Relaxed structures from a DFT study of these cases:
- a 2-atom Cu cluster on hydroxylated monoclinic HfO2(-111), with 2.3 terminal OH and 2.3 bridging OH per nm²
- a single Cu adatom on hydroxylated monoclinic HfO2(-111), with 2.3 terminal OH and 2.3 bridging OH per nm²
- a 3-atom Cu cluster on hydroxylated monoclinic HfO2(-111), with 2.3 terminal OH and 2.3 bridging OH per nm²
- a 4-atom Cu cluster on hydroxylated monoclinic HfO2(-111), with 2.3 terminal OH and 2.3 bridging OH per nm²
- a 5-atom Cu cluster on hydroxylated monoclinic HfO2(-111), with 2.3 terminal OH and 2.3 bridging OH per nm²
- a 6-atom Cu cluster on hydroxylated monoclinic HfO2(-111), with 2.3 terminal OH and 2.3 bridging OH per nm²

They can include metastable forms and reference structures, such as a clean host or a free molecule. Learned potentials proposed many of the starting structures, and made any amorphous part.

A slab (Cu5H12Hf36O78, net moment 1 μB), relaxed in r2SCAN+rVV10 with the first 45 atoms held:
131
Lattice="11.8704 0 0 -4.9449 11.0328 0 0 0 29.8" pbc="T T F"
H 5.752 0.768 2.002
H 0.146 4.445 2.002
H 6.412 8.123 2.002
O 6.536 0.736 2.554
O 0.931 4.414 2.554
O 7.197 8.091 2.554
H 7.313 2.318 2.788
H 1.708 5.995 2.788
H -3.897 9.673 2.788
O 7.826 3.063 3.194
O 2.221 6.74 3.194
O -3.384 10.418 3.194
O 10.59 0.437 3.717
O 4.985 4.115 3.717
O -0.62 7.792 3.717
O 4.18 0.523 3.891
O -1.425 4.201 3.891
O 4.84 7.878 3.891
O 1.743 1.993 4.308
Hf 9.5 2.306 4.263
O 8.008 5.67 4.308
Hf 3.895 5.984 4.263
O 2.403 9.348 4.308
Hf -1.71 9.662 4.263
Hf 6.26 0.164 4.484
O 8.253 0.694 4.527
Hf 3.756 2.563 4.467
Hf 0.655 3.842 4.484
O 2.648 4.372 4.527
Hf -1.849 6.241 4.467
Hf 6.92 7.519 4.484
O -2.957 8.05 4.527
Hf 4.416 9.918 4.467
Hf 0.508 0.409 4.787
Hf 6.773 4.087 4.787
Hf 1.168 7.764 4.787
O 5.818 2.115 5.187
O 0.212 5.793 5.187
O 6.478 9.47 5.187
O -0.556 2.245 5.378
O 5.71 5.923 5.378
O 0.105 9.6 5.378
O 8.502 3.201 5.728
O 2.897 6.879 5.728
O -2.708 10.556 5.728
O 3.692 2.768 6.434
O -1.893 6.446 6.434
O 4.356 10.124 6.434
O 6.612 0.151 6.792
O 1.02 3.835 6.805
O 7.27 7.508 6.79
O 0.199 0.296 6.936
O 0.872 7.649 6.946
O 6.467 3.981 6.95
Hf 5.48 1.986 7.307
Hf -0.106 5.653 7.295
Hf 6.149 9.334 7.294
Hf -0.268 2.279 7.543
Hf 0.393 9.635 7.546
O 4.22 0.402 7.609
O -1.376 4.092 7.604
Hf 5.99 5.964 7.593
O 4.876 7.773 7.604
O 9.624 1.681 7.666
Hf 8.513 3.495 7.737
O 4.016 5.361 7.703
O -1.584 9.031 7.67
Hf -2.701 10.844 7.746
Hf 2.918 7.181 7.752
Hf 8.358 0.121 7.983
Hf 2.777 3.772 8.016
Hf -2.848 7.476 7.972
O 1.755 1.782 8.349
O 8.06 5.481 8.322
O 2.43 9.16 8.352
O 7.238 1.959 8.509
O -3.986 9.303 8.507
O 1.639 5.636 8.552
O 4.518 2.946 8.853
O -1.04 6.673 8.851
O 5.203 10.359 8.853
O -0.307 2.523 9.58
O 6.028 6.286 9.604
O 0.374 9.875 9.585
O 8.835 3.523 9.894
O 3.202 7.265 9.946
O -2.417 10.847 9.899
O 8.013 0.011 10.086
O 2.376 3.614 10.115
O -3.159 7.35 10.067
Hf 7.749 5.369 10.44
Hf 1.462 1.659 10.495
Hf 2.127 9.052 10.506
Hf 2.001 5.619 10.738
O 5.615 1.366 10.783
Hf 7.584 1.968 10.762
O 6.506 3.796 10.839
O 0.01 5.071 10.809
Hf -1.11 6.891 10.809
O 6.244 8.766 10.81
Hf -3.628 9.278 10.791
Hf 5.148 10.595 10.814
Hf 4.472 3.177 10.89
O 0.236 0.089 11.009
Hf -1.26 3.469 11.043
O 0.914 7.438 11.046
Hf -0.622 10.817 11.041
O 4.055 5.223 11.147
Hf 4.959 7.213 11.162
O -1.547 8.922 11.417
O 9.6 1.584 11.454
O -2.329 5.336 11.55
O 3.228 1.573 11.555
O 3.899 9.11 11.562
O 0.401 2.668 12.104
O 6.875 6.416 12.085
O 1.056 10.049 12.133
H 0.972 3.366 12.499
H 7.364 7.234 12.454
H 1.546 10.741 12.603
O -3.869 8.631 12.724
O 7.19 1.832 12.847
O 1.923 4.875 12.756
Cu 3.84 4.606 13.331
H -3.066 8.589 13.25
H 7.971 1.809 13.41
H 1.398 5.337 13.415
Cu 5.748 3.096 13.459
Cu 5.979 5.523 13.533
Cu 4.176 6.99 13.823
Cu 5.072 4.463 15.322

A slab (Cu5H12Hf36O78, net moment 1 μB), relaxed in r2SCAN+rVV10 with the first 45 atoms held:
131
Lattice="11.8704 0 0 -4.9449 11.0328 0 0 0 29.8" pbc="T T F"
H 5.752 0.768 2.002
H 0.146 4.445 2.002
H 6.412 8.123 2.002
O 6.536 0.736 2.554
O 0.931 4.414 2.554
O 7.197 8.091 2.554
H 7.313 2.318 2.788
H 1.708 5.995 2.788
H -3.897 9.673 2.788
O 7.826 3.063 3.194
O 2.221 6.74 3.194
O -3.384 10.418 3.194
O 10.59 0.437 3.717
O 4.985 4.115 3.717
O -0.62 7.792 3.717
O 4.18 0.523 3.891
O -1.425 4.201 3.891
O 4.84 7.878 3.891
O 1.743 1.993 4.308
Hf 9.5 2.306 4.263
O 8.008 5.67 4.308
Hf 3.895 5.984 4.263
O 2.403 9.348 4.308
Hf -1.71 9.662 4.263
Hf 6.26 0.164 4.484
O 8.253 0.694 4.527
Hf 3.756 2.563 4.467
Hf 0.655 3.842 4.484
O 2.648 4.372 4.527
Hf -1.849 6.241 4.467
Hf 6.92 7.519 4.484
O -2.957 8.05 4.527
Hf 4.416 9.918 4.467
Hf 0.508 0.409 4.787
Hf 6.773 4.087 4.787
Hf 1.168 7.764 4.787
O 5.818 2.115 5.187
O 0.212 5.793 5.187
O 6.478 9.47 5.187
O -0.556 2.245 5.378
O 5.71 5.923 5.378
O 0.105 9.6 5.378
O 8.502 3.201 5.728
O 2.897 6.879 5.728
O -2.708 10.556 5.728
O 3.719 2.779 6.442
O -1.899 6.467 6.425
O 4.353 10.133 6.437
O 6.629 0.171 6.816
O 1.017 3.826 6.79
O 7.267 7.521 6.781
O 0.858 7.653 6.938
O 0.203 0.306 6.952
O 6.472 3.962 6.955
Hf 5.503 1.981 7.303
Hf -0.11 5.658 7.29
Hf 6.136 9.342 7.301
Hf 5.994 5.961 7.539
Hf 0.39 9.645 7.54
O 4.224 0.419 7.577
Hf -0.277 2.292 7.58
O -1.39 4.097 7.551
O 4.877 7.753 7.588
O 9.619 1.68 7.708
Hf 8.525 3.508 7.743
O 4.026 5.338 7.697
O -1.581 9.05 7.696
Hf -2.698 10.868 7.75
Hf 2.906 7.158 7.753
Hf 8.381 0.095 8.036
Hf 2.753 3.783 7.997
Hf -2.852 7.484 7.961
O 8.031 5.505 8.312
O 2.401 9.134 8.348
O 1.775 1.806 8.352
O 1.624 5.621 8.505
O -3.978 9.324 8.509
O 7.249 1.953 8.601
O -1.077 6.666 8.836
O 4.554 2.93 8.894
O 5.161 10.266 8.866
O -0.237 2.66 9.582
O 5.996 6.23 9.574
O 0.384 9.981 9.581
O 8.843 3.629 9.862
O 3.211 7.185 9.905
O -2.385 10.905 9.91
O 2.444 3.68 10.098
O -3.19 7.378 10.062
O 3.047 10.96 10.143
Hf 1.445 1.729 10.496
Hf 7.76 5.399 10.464
Hf 2.11 9.024 10.481
Hf -3.616 9.327 10.74
Hf 7.683 2.005 10.758
Hf 4.522 3.222 10.847
O -0.033 5.099 10.804
Hf 1.963 5.601 10.814
Hf -1.117 6.928 10.792
O 6.259 8.723 10.817
O 0.243 0.111 10.898
O 6.534 3.806 10.94
O 0.885 7.454 10.933
Hf 5.156 10.555 10.887
O 9.754 1.519 11.007
O 5.712 1.434 11.073
Hf -1.324 3.526 11.137
Hf 5.001 7.104 11.061
Hf -0.588 10.857 11.071
O 4.076 5.233 11.436
O -1.589 8.964 11.414
O 3.27 1.671 11.551
O -2.357 5.46 11.571
O 3.821 8.841 11.666
O 0.393 2.705 12.118
O 6.701 6.349 12.126
O 1.009 9.942 12.115
O 8.831 3.054 12.546
H 0.906 3.428 12.553
H 7.195 7.064 12.566
O 1.712 5.058 12.749
H 1.585 10.466 12.722
O -3.904 9.02 12.813
H 8.419 3.753 13.068
Cu 8.897 1.171 13.246
H 2.501 5.033 13.297
H -3.088 8.992 13.324
Cu 4.036 9.895 13.295
Cu 6.428 10.01 13.558
Cu 7.526 0.069 14.778
Cu 4.936 10.957 15.106

A slab (Cu5H12Hf36O78, net moment 1 μB), relaxed in r2SCAN+rVV10 with the first 45 atoms held:
131
Lattice="11.8704 0 0 -4.9449 11.0328 0 0 0 29.8" pbc="T T F"
H 5.752 0.768 2.002
H 0.146 4.445 2.002
H 6.412 8.123 2.002
O 6.536 0.736 2.554
O 0.931 4.414 2.554
O 7.197 8.091 2.554
H 7.313 2.318 2.788
H 1.708 5.995 2.788
H -3.897 9.673 2.788
O 7.826 3.063 3.194
O 2.221 6.74 3.194
O -3.384 10.418 3.194
O 10.59 0.437 3.717
O 4.985 4.115 3.717
O -0.62 7.792 3.717
O 4.18 0.523 3.891
O -1.425 4.201 3.891
O 4.84 7.878 3.891
O 1.743 1.993 4.308
Hf 9.5 2.306 4.263
O 8.008 5.67 4.308
Hf 3.895 5.984 4.263
O 2.403 9.348 4.308
Hf -1.71 9.662 4.263
Hf 6.26 0.164 4.484
O 8.253 0.694 4.527
Hf 3.756 2.563 4.467
Hf 0.655 3.842 4.484
O 2.648 4.372 4.527
Hf -1.849 6.241 4.467
Hf 6.92 7.519 4.484
O -2.957 8.05 4.527
Hf 4.416 9.918 4.467
Hf 0.508 0.409 4.787
Hf 6.773 4.087 4.787
Hf 1.168 7.764 4.787
O 5.818 2.115 5.187
O 0.212 5.793 5.187
O 6.478 9.47 5.187
O -0.556 2.245 5.378
O 5.71 5.923 5.378
O 0.105 9.6 5.378
O 8.502 3.201 5.728
O 2.897 6.879 5.728
O -2.708 10.556 5.728
O 3.709 2.793 6.436
O -1.893 6.479 6.432
O 4.36 10.14 6.429
O 6.623 0.163 6.793
O 1.02 3.833 6.781
O 7.274 7.513 6.802
O 0.206 0.307 6.942
O 0.86 7.652 6.947
O 6.47 3.982 6.952
Hf 5.496 1.983 7.291
Hf -0.11 5.657 7.289
Hf 6.14 9.34 7.304
Hf -0.268 2.293 7.536
O -1.394 4.096 7.534
Hf 0.39 9.647 7.534
O 4.218 0.416 7.556
Hf 5.993 5.972 7.589
O 4.873 7.761 7.586
O 9.636 1.692 7.724
Hf 8.51 3.512 7.742
O 4.025 5.346 7.706
O -1.573 9.034 7.711
Hf -2.697 10.856 7.743
Hf 2.911 7.159 7.759
Hf 8.376 0.122 8
Hf 2.752 3.795 7.997
Hf -2.852 7.477 7.988
O 1.779 1.802 8.337
O 8.043 5.492 8.333
O 2.414 9.15 8.335
O 7.229 1.968 8.53
O 1.619 5.619 8.524
O -3.969 9.321 8.511
O 5.168 10.294 8.843
O 4.528 2.933 8.874
O -1.082 6.598 8.869
O -0.191 2.753 9.536
O 6.013 6.273 9.62
O 0.388 10.005 9.571
O 8.84 3.566 9.895
O 3.227 7.178 9.916
O -2.348 10.901 9.903
O 8.022 0.029 10.097
O 2.421 3.678 10.116
O -3.166 7.383 10.098
Hf 2.112 9.036 10.432
Hf 1.506 1.72 10.464
Hf 7.752 5.381 10.477
O 0.227 0.164 10.689
Hf 7.629 1.971 10.78
Hf 4.51 3.215 10.827
Hf 2.052 5.644 10.823
Hf -1.11 6.909 10.816
Hf -3.6 9.357 10.773
O 6.528 3.768 10.921
O 0.881 7.482 10.85
O 6.316 8.776 10.898
Hf 5.174 10.611 10.852
O 5.657 1.399 10.991
Hf -1.236 3.526 11.02
O 0.07 5.112 11.008
Hf -0.598 10.835 11.079
Hf 5.01 7.185 11.19
O 9.706 1.641 11.314
O 4.09 5.183 11.355
O -1.562 8.917 11.434
O 3.9 9.028 11.376
O 3.266 1.654 11.564
O -2.333 5.359 11.559
O 0.344 2.569 12.116
O 6.762 6.288 12.068
O 1.075 9.964 12.118
H 1.658 10.542 12.633
H 0.074 1.84 12.697
O -3.76 9.857 12.805
O 7.713 1.673 12.876
O 2.032 5.682 12.912
H 7.041 6.542 12.967
Cu 9.248 0.469 13.331
H 6.936 1.772 13.434
H 1.181 5.762 13.352
Cu 4.093 9.159 13.424
H -3.169 9.407 13.418
Cu 3.469 6.866 13.492
Cu 6.25 10.082 13.496
Cu 5.598 7.676 14.268

A slab (Cu5H12Hf36O78, net moment 1 μB), relaxed in r2SCAN+rVV10 with the first 45 atoms held:
131
Lattice="11.8704 0 0 -4.9449 11.0328 0 0 0 29.8" pbc="T T F"
H 5.752 0.768 2.002
H 0.146 4.445 2.002
H 6.412 8.123 2.002
O 6.536 0.736 2.554
O 0.931 4.414 2.554
O 7.197 8.091 2.554
H 7.313 2.318 2.788
H 1.708 5.995 2.788
H -3.897 9.673 2.788
O 7.826 3.063 3.194
O 2.221 6.74 3.194
O -3.384 10.418 3.194
O 10.59 0.437 3.717
O 4.985 4.115 3.717
O -0.62 7.792 3.717
O 4.18 0.523 3.891
O -1.425 4.201 3.891
O 4.84 7.878 3.891
O 1.743 1.993 4.308
Hf 9.5 2.306 4.263
O 8.008 5.67 4.308
Hf 3.895 5.984 4.263
O 2.403 9.348 4.308
Hf -1.71 9.662 4.263
Hf 6.26 0.164 4.484
O 8.253 0.694 4.527
Hf 3.756 2.563 4.467
Hf 0.655 3.842 4.484
O 2.648 4.372 4.527
Hf -1.849 6.241 4.467
Hf 6.92 7.519 4.484
O -2.957 8.05 4.527
Hf 4.416 9.918 4.467
Hf 0.508 0.409 4.787
Hf 6.773 4.087 4.787
Hf 1.168 7.764 4.787
O 5.818 2.115 5.187
O 0.212 5.793 5.187
O 6.478 9.47 5.187
O -0.556 2.245 5.378
O 5.71 5.923 5.378
O 0.105 9.6 5.378
O 8.502 3.201 5.728
O 2.897 6.879 5.728
O -2.708 10.556 5.728
O 3.697 2.771 6.433
O -1.898 6.456 6.434
O 4.367 10.146 6.434
O 6.612 0.155 6.804
O 1.019 3.834 6.791
O 7.281 7.506 6.783
O 0.201 0.297 6.942
O 6.473 3.981 6.942
O 0.866 7.657 6.949
Hf 5.479 1.987 7.312
Hf -0.102 5.654 7.288
Hf 6.15 9.334 7.292
Hf -0.269 2.288 7.532
Hf 5.997 5.962 7.542
O 4.218 0.405 7.611
O -1.383 4.091 7.572
O 4.877 7.773 7.571
Hf 0.39 9.642 7.581
O 9.635 1.678 7.7
Hf 8.516 3.496 7.745
O 4.026 5.369 7.701
Hf 2.903 7.184 7.749
O -1.584 9.024 7.692
Hf -2.695 10.839 7.751
Hf 8.358 0.118 7.992
Hf 2.776 3.799 8.005
Hf -2.85 7.467 7.986
O 1.751 1.791 8.342
O 8.044 5.471 8.342
O 2.438 9.166 8.344
O 7.244 1.962 8.518
O 1.628 5.64 8.527
O -3.984 9.297 8.514
O 4.53 2.97 8.849
O -1.065 6.625 8.857
O 5.193 10.312 8.867
O -0.275 2.627 9.572
O 6.043 6.345 9.553
O 0.391 9.891 9.616
O 8.851 3.535 9.915
O 3.213 7.241 9.904
O -2.401 10.845 9.906
O 8.035 0.006 10.104
O 2.415 3.693 10.091
O -3.186 7.344 10.093
Hf 1.447 1.679 10.448
Hf 7.76 5.386 10.476
Hf 2.127 9.045 10.495
O 5.642 1.386 10.834
Hf 7.594 1.968 10.777
O 6.513 3.823 10.811
Hf 2.028 5.619 10.808
Hf -1.085 6.88 10.808
Hf -3.577 9.306 10.788
Hf 5.15 10.576 10.824
O 0.227 0.103 10.922
Hf 4.51 3.262 10.874
O 0.04 5.067 10.934
O 6.301 8.784 10.892
Hf 5.015 7.191 11.025
O 0.927 7.435 10.981
Hf -1.261 3.47 11.066
Hf -0.624 10.847 11.139
O 4.108 5.313 11.3
O -1.523 8.845 11.344
O 3.254 1.663 11.353
O 9.623 1.568 11.45
O -2.346 5.345 11.581
O 3.923 9.033 11.573
O 0.392 2.631 12.081
O 6.671 6.346 12.111
O 1.1 9.99 12.114
H 7.161 7.006 12.625
H 1.531 10.512 12.799
O 7.304 2.029 12.869
H 0.569 2.199 12.95
O 2.088 5.167 12.861
O -3.68 9.026 12.895
H 1.237 4.94 13.249
H -2.89 8.534 13.159
Cu 3.517 1.548 13.41
H 8.073 1.98 13.443
Cu 5.55 2.72 13.431
Cu 3.51 3.911 13.441
Cu -2.875 10.752 13.459
Cu 1.706 1.642 14.781

A slab (Cu5H12Hf36O78, net moment 1 μB), relaxed in PBEsol with the first 45 atoms held:
131
Lattice="11.8704 0 0 -4.9449 11.0328 0 0 0 29.8" pbc="T T F"
H 5.752 0.768 2.002
H 0.146 4.445 2.002
H 6.412 8.123 2.002
O 6.536 0.736 2.554
O 0.931 4.414 2.554
O 7.197 8.091 2.554
H 7.313 2.318 2.788
H 1.708 5.995 2.788
H -3.897 9.673 2.788
O 7.826 3.063 3.194
O 2.221 6.74 3.194
O -3.384 10.418 3.194
O 10.59 0.437 3.717
O 4.985 4.115 3.717
O -0.62 7.792 3.717
O 4.18 0.523 3.891
O -1.425 4.201 3.891
O 4.84 7.878 3.891
O 1.743 1.993 4.308
Hf 9.5 2.306 4.263
O 8.008 5.67 4.308
Hf 3.895 5.984 4.263
O 2.403 9.348 4.308
Hf -1.71 9.662 4.263
Hf 6.26 0.164 4.484
O 8.253 0.694 4.527
Hf 3.756 2.563 4.467
Hf 0.655 3.842 4.484
O 2.648 4.372 4.527
Hf -1.849 6.241 4.467
Hf 6.92 7.519 4.484
O -2.957 8.05 4.527
Hf 4.416 9.918 4.467
Hf 0.508 0.409 4.787
Hf 6.773 4.087 4.787
Hf 1.168 7.764 4.787
O 5.818 2.115 5.187
O 0.212 5.793 5.187
O 6.478 9.47 5.187
O -0.556 2.245 5.378
O 5.71 5.923 5.378
O 0.105 9.6 5.378
O 8.502 3.201 5.728
O 2.897 6.879 5.728
O -2.708 10.556 5.728
O 3.712 2.797 6.435
O -1.889 6.484 6.431
O 4.361 10.144 6.428
O 6.625 0.163 6.792
O 1.023 3.835 6.78
O 7.275 7.513 6.802
O 0.209 0.307 6.939
O 6.473 3.981 6.949
O 0.864 7.652 6.943
Hf 5.497 1.977 7.284
Hf -0.11 5.651 7.283
Hf 6.139 9.335 7.298
O 4.216 0.413 7.545
Hf -0.262 2.296 7.534
O -1.397 4.093 7.522
Hf 0.394 9.649 7.533
Hf 5.999 5.974 7.587
O 4.871 7.758 7.577
O 9.641 1.693 7.731
Hf 8.507 3.508 7.744
O 4.029 5.346 7.715
O -1.568 9.034 7.721
Hf -2.7 10.852 7.743
Hf 2.907 7.155 7.758
Hf 8.38 0.126 8.004
Hf 2.754 3.798 8.002
Hf -2.851 7.479 7.994
O 1.778 1.801 8.335
O 8.045 5.49 8.332
O 2.41 9.15 8.334
O 7.23 1.963 8.53
O 1.621 5.616 8.525
O -3.969 9.319 8.508
O 5.168 10.288 8.838
O 4.527 2.921 8.87
O -1.081 6.588 8.867
O -0.18 2.774 9.529
O 6.021 6.28 9.615
O 0.395 10.024 9.568
O 8.844 3.563 9.896
O 3.231 7.18 9.914
O -2.344 10.9 9.902
O 8.028 0.028 10.1
O 2.424 3.678 10.117
O -3.161 7.386 10.097
Hf 2.111 9.033 10.429
Hf 1.512 1.718 10.461
Hf 7.757 5.377 10.476
O 0.229 0.162 10.681
Hf 7.641 1.972 10.787
Hf 4.516 3.208 10.82
Hf 2.065 5.648 10.826
Hf -1.108 6.906 10.811
O 0.881 7.48 10.836
Hf -3.592 9.363 10.772
Hf 5.176 10.604 10.848
O 6.532 3.764 10.905
O 6.323 8.776 10.907
O 5.671 1.402 11.033
Hf -1.225 3.528 11.018
O 0.084 5.116 11.053
Hf -0.591 10.834 11.082
Hf 5.017 7.183 11.18
O 9.72 1.639 11.306
O 4.096 5.178 11.348
O -1.555 8.916 11.431
O 3.902 9.022 11.375
O -2.325 5.359 11.546
O 3.274 1.652 11.552
O 0.335 2.545 12.109
O 6.756 6.271 12.061
O 1.072 9.945 12.115
H 0.018 1.78 12.639
H 1.675 10.512 12.642
O -3.75 9.869 12.803
O 7.754 1.703 12.883
O 2.072 5.728 12.916
H 6.991 6.562 12.977
Cu 9.26 0.481 13.313
H 6.969 1.787 13.448
H 1.213 5.864 13.35
Cu 4.125 9.177 13.398
H -3.173 9.394 13.425
Cu 3.515 6.889 13.488
Cu 6.276 10.102 13.478
Cu 5.636 7.717 14.279

A slab (Cu5H12Hf36O78, net moment 1 μB), relaxed in rev-vdW-DF2 with the first 45 atoms held:
131
Lattice="11.8704 0 0 -4.9449 11.0328 0 0 0 29.8" pbc="T T F"
H 5.752 0.768 2.002
H 0.146 4.445 2.002
H 6.412 8.123 2.002
O 6.536 0.736 2.554
O 0.931 4.414 2.554
O 7.197 8.091 2.554
H 7.313 2.318 2.788
H 1.708 5.995 2.788
H -3.897 9.673 2.788
O 7.826 3.063 3.194
O 2.221 6.74 3.194
O -3.384 10.418 3.194
O 10.59 0.437 3.717
O 4.985 4.115 3.717
O -0.62 7.792 3.717
O 4.18 0.523 3.891
O -1.425 4.201 3.891
O 4.84 7.878 3.891
O 1.743 1.993 4.308
Hf 9.5 2.306 4.263
O 8.008 5.67 4.308
Hf 3.895 5.984 4.263
O 2.403 9.348 4.308
Hf -1.71 9.662 4.263
Hf 6.26 0.164 4.484
O 8.253 0.694 4.527
Hf 3.756 2.563 4.467
Hf 0.655 3.842 4.484
O 2.648 4.372 4.527
Hf -1.849 6.241 4.467
Hf 6.92 7.519 4.484
O -2.957 8.05 4.527
Hf 4.416 9.918 4.467
Hf 0.508 0.409 4.787
Hf 6.773 4.087 4.787
Hf 1.168 7.764 4.787
O 5.818 2.115 5.187
O 0.212 5.793 5.187
O 6.478 9.47 5.187
O -0.556 2.245 5.378
O 5.71 5.923 5.378
O 0.105 9.6 5.378
O 8.502 3.201 5.728
O 2.897 6.879 5.728
O -2.708 10.556 5.728
O 3.706 2.792 6.45
O -1.895 6.48 6.446
O 4.358 10.143 6.445
O 6.63 0.161 6.809
O 1.027 3.834 6.796
O 7.279 7.513 6.817
O 0.205 0.302 6.959
O 6.469 3.977 6.968
O 0.862 7.649 6.962
Hf 5.498 1.98 7.306
Hf -0.109 5.655 7.305
Hf 6.141 9.339 7.322
O -1.397 4.092 7.549
O 4.216 0.412 7.574
Hf -0.262 2.292 7.56
Hf 5.998 5.971 7.614
O 4.87 7.758 7.601
Hf 0.394 9.646 7.56
O 9.639 1.684 7.747
O 4.028 5.34 7.73
O -1.57 9.027 7.733
Hf 8.506 3.503 7.762
Hf 2.906 7.152 7.777
Hf -2.701 10.847 7.763
Hf 8.378 0.113 8.036
Hf 2.753 3.788 8.03
Hf -2.853 7.47 8.022
O 1.779 1.795 8.368
O 8.043 5.487 8.362
O 2.415 9.145 8.369
O -3.975 9.314 8.549
O 7.227 1.957 8.569
O 1.617 5.614 8.563
O 4.531 2.917 8.909
O -1.077 6.587 8.908
O 5.169 10.276 8.888
O -0.192 2.752 9.573
O 0.386 10.001 9.612
O 6.013 6.279 9.657
O 8.848 3.562 9.929
O -2.342 10.892 9.941
O 3.24 7.178 9.956
O -3.165 7.376 10.143
O 8.021 0.012 10.152
O 2.423 3.67 10.16
Hf 1.509 1.708 10.511
Hf 7.756 5.375 10.523
Hf 2.119 9.027 10.483
O 0.223 0.154 10.741
Hf 7.638 1.968 10.838
Hf -3.597 9.352 10.832
Hf 4.512 3.199 10.873
Hf 2.059 5.637 10.881
Hf -1.108 6.896 10.867
O 0.886 7.472 10.905
Hf 5.166 10.594 10.911
O 6.528 3.762 10.959
O 6.317 8.765 10.971
O 5.666 1.387 11.06
Hf -1.234 3.513 11.078
O 0.077 5.1 11.075
Hf -0.595 10.821 11.142
Hf 5.01 7.169 11.248
O 9.714 1.623 11.355
O 4.1 5.173 11.412
O -1.559 8.901 11.499
O 3.891 9.011 11.484
O 3.264 1.641 11.63
O -2.334 5.348 11.625
O 6.761 6.266 12.127
O 0.352 2.558 12.18
O 1.073 9.942 12.185
H 1.66 10.501 12.734
H 0.085 1.825 12.772
O 7.742 1.75 12.949
O -3.74 9.861 12.874
O 2.048 5.66 12.98
H 7.011 6.499 13.052
H 1.188 5.724 13.427
Cu 9.241 0.489 13.46
H 6.964 1.884 13.516
H -3.134 9.412 13.489
Cu 3.49 6.842 13.623
Cu 4.105 9.16 13.569
Cu 6.274 10.118 13.604
Cu 5.635 7.661 14.428

A slab (Cu5H12Hf36O78, net moment 1 μB), relaxed in PBEsol with the first 45 atoms held:
131
Lattice="11.8704 0 0 -4.9449 11.0328 0 0 0 29.8" pbc="T T F"
H 5.752 0.768 2.002
H 0.146 4.445 2.002
H 6.412 8.123 2.002
O 6.536 0.736 2.554
O 0.931 4.414 2.554
O 7.197 8.091 2.554
H 7.313 2.318 2.788
H 1.708 5.995 2.788
H -3.897 9.673 2.788
O 7.826 3.063 3.194
O 2.221 6.74 3.194
O -3.384 10.418 3.194
O 10.59 0.437 3.717
O 4.985 4.115 3.717
O -0.62 7.792 3.717
O 4.18 0.523 3.891
O -1.425 4.201 3.891
O 4.84 7.878 3.891
O 1.743 1.993 4.308
Hf 9.5 2.306 4.263
O 8.008 5.67 4.308
Hf 3.895 5.984 4.263
O 2.403 9.348 4.308
Hf -1.71 9.662 4.263
Hf 6.26 0.164 4.484
O 8.253 0.694 4.527
Hf 3.756 2.563 4.467
Hf 0.655 3.842 4.484
O 2.648 4.372 4.527
Hf -1.849 6.241 4.467
Hf 6.92 7.519 4.484
O -2.957 8.05 4.527
Hf 4.416 9.918 4.467
Hf 0.508 0.409 4.787
Hf 6.773 4.087 4.787
Hf 1.168 7.764 4.787
O 5.818 2.115 5.187
O 0.212 5.793 5.187
O 6.478 9.47 5.187
O -0.556 2.245 5.378
O 5.71 5.923 5.378
O 0.105 9.6 5.378
O 8.502 3.201 5.728
O 2.897 6.879 5.728
O -2.708 10.556 5.728
O 3.696 2.775 6.433
O -1.897 6.458 6.433
O 4.367 10.149 6.432
O 6.609 0.157 6.804
O 1.018 3.835 6.79
O 7.28 7.508 6.783
O 0.202 0.297 6.938
O 6.475 3.982 6.937
O 0.868 7.657 6.946
Hf 5.474 1.984 7.306
Hf -0.103 5.649 7.282
Hf 6.147 9.329 7.285
Hf -0.266 2.291 7.529
Hf 6 5.966 7.539
O 4.213 0.405 7.605
O -1.387 4.09 7.565
O 4.873 7.772 7.564
Hf 0.392 9.644 7.578
O 9.636 1.681 7.708
Hf 8.511 3.496 7.744
O 4.027 5.373 7.704
O -1.585 9.025 7.693
Hf -2.702 10.837 7.75
Hf 2.897 7.182 7.751
Hf 8.356 0.122 7.992
Hf 2.778 3.805 8.008
Hf -2.849 7.469 7.989
O 1.743 1.792 8.345
O 8.038 5.472 8.345
O 2.433 9.166 8.347
O 7.241 1.962 8.515
O 1.626 5.637 8.527
O -3.987 9.295 8.513
O 4.536 2.98 8.845
O -1.063 6.62 8.854
O 5.187 10.308 8.859
O 6.038 6.347 9.55
O -0.277 2.64 9.569
O 0.382 9.885 9.61
O 8.838 3.535 9.915
O 3.206 7.236 9.906
O -2.407 10.845 9.9
O 8.032 0.008 10.098
O 2.421 3.695 10.088
O -3.182 7.346 10.088
Hf 1.437 1.675 10.447
Hf 7.755 5.392 10.48
Hf 2.117 9.042 10.495
O 5.631 1.388 10.809
Hf 7.588 1.967 10.772
Hf 2.036 5.616 10.814
Hf -1.084 6.873 10.803
Hf -3.578 9.31 10.78
Hf 5.137 10.575 10.813
O 0.214 0.106 10.907
Hf 4.508 3.26 10.872
O 6.518 3.823 10.861
O 6.298 8.798 10.898
O 0.045 5.065 10.953
Hf 5.017 7.195 11.025
O 0.928 7.433 10.999
Hf -1.269 3.469 11.062
Hf -0.63 10.842 11.131
O 3.251 1.661 11.338
O 4.117 5.321 11.314
O -1.518 8.842 11.344
O 9.606 1.578 11.456
O -2.344 5.345 11.568
O 3.921 9.035 11.56
O 0.374 2.626 12.087
O 6.69 6.388 12.1
O 1.107 10.023 12.11
H 7.187 7.112 12.552
H 1.566 10.685 12.665
O 2.081 5.05 12.839
O 7.235 1.83 12.862
H 0.539 2.129 12.942
O -3.688 8.887 12.874
H 1.224 4.671 13.11
H -2.842 8.445 13.088
Cu 3.408 1.476 13.392
H 8.016 1.844 13.441
Cu 5.497 2.563 13.411
Cu 3.511 3.834 13.417
Cu -2.943 10.647 13.387
Cu 1.565 1.49 14.739
